Relaxed crystal structures

SrAgAs (P4/nmm), relaxed in r2SCAN+rVV10:
{"group": "P4/nmm", "origin": 2, "cell": {"a": 4.436, "c": 7.353}, "sites": [["Ag", "2a", 0.75, 0.25, 0], ["As", "2c", 0.25, 0.25, 0.2386], ["Sr", "2c", 0.25, 0.25, 0.6768]]}

BaCuN (I4/mmm), relaxed in r2SCAN+rVV10:
{"group": "I4/mmm", "cell": {"a": 9.147, "c": 5.787}, "sites": [["Cu", "8h", 0.1428, 0.1428, 0], ["N", "8i", 0.2881, 0, 0], ["Ba", "8j", 0.2033, 0.5, 0]]}
